Relaxed point defects in YScCu2Te4 (P3m1)

Each is one defect in a periodic cell, named by the atoms that it adds and removes. Nearby atoms may have rearranged, and its site needn't be the most stable one. Unless it was free, the lattice is the bulk crystal's, which may come from another functional.

One Cu vacancy (Cu17Sc9Te36Y9), relaxed in r2SCAN+rVV10:
71
Lattice="-12.7759 0 0 6.3879 -11.0642 0 -19.1638 11.0642 13.5681" pbc="T T T"
Y -8.477 -7.4 0.082
Y -4.299 -7.4 0.082
Y 0 -7.38 0.05
Y -10.643 -3.686 0.05
Y -6.388 -3.694 0.052
Y -2.133 -3.686 0.05
Y -12.776 0.047 0.082
Y -8.522 0.003 0.052
Y -4.253 0.003 0.052
Te -6.388 -8.606 1.829
Te -2.127 -8.608 1.787
Te 2.127 -8.608 1.787
Te -8.516 -4.914 1.787
Te -4.26 -4.914 1.787
Te 0 -4.917 1.779
Te -10.643 -1.23 1.787
Te -6.388 -1.229 1.777
Te -2.133 -1.23 1.787
Cu -12.776 -4.917 4.36
Cu -8.48 -4.937 4.372
Cu -4.296 -4.937 4.372
Cu -14.907 -1.187 4.372
Cu -10.645 -1.187 4.372
Cu -6.388 -1.229 4.354
Cu -16.999 2.436 4.372
Cu -8.553 2.436 4.372
Te -6.388 -6.211 5.119
Te -10.644 -6.148 5.095
Te -2.131 -6.148 5.095
Te -12.776 -2.456 5.095
Te -8.525 -2.463 5.086
Te -4.251 -2.463 5.086
Te -6.388 1.238 5.086
Te -14.849 1.262 5.119
Te -10.702 1.262 5.119
Sc -6.388 -3.726 6.81
Sc -17.001 0.019 6.81
Sc -8.55 0.019 6.81
Sc -14.902 -3.69 6.854
Sc -10.65 -3.69 6.854
Sc -12.776 0.003 6.86
Sc -19.164 3.692 6.854
Sc -14.903 3.687 6.86
Sc -10.649 3.687 6.86
Te -19.164 -1.229 8.359
Te -14.908 -1.235 8.406
Te -10.643 -1.235 8.406
Te -21.287 2.459 8.406
Te -17.041 2.459 8.406
Te -12.776 2.459 8.421
Te -19.164 6.147 8.416
Te -23.42 6.152 8.406
Te -14.908 6.152 8.406
Cu -19.164 -1.229 10.925
Cu -14.91 -1.233 10.981
Cu -10.642 -1.233 10.981
Cu -21.288 2.457 10.981
Cu -17.04 2.457 10.981
Cu -12.776 2.459 10.99
Cu -19.164 6.147 11
Cu -23.421 6.152 10.981
Cu -14.906 6.152 10.981
Te -23.419 1.228 11.693
Te -19.164 1.22 11.694
Te -14.908 1.228 11.693
Te -25.552 4.921 11.693
Te -21.302 4.913 11.711
Te -17.026 4.913 11.711
Te -27.673 8.61 11.694
Te -23.43 8.61 11.694
Te -19.164 8.615 11.711
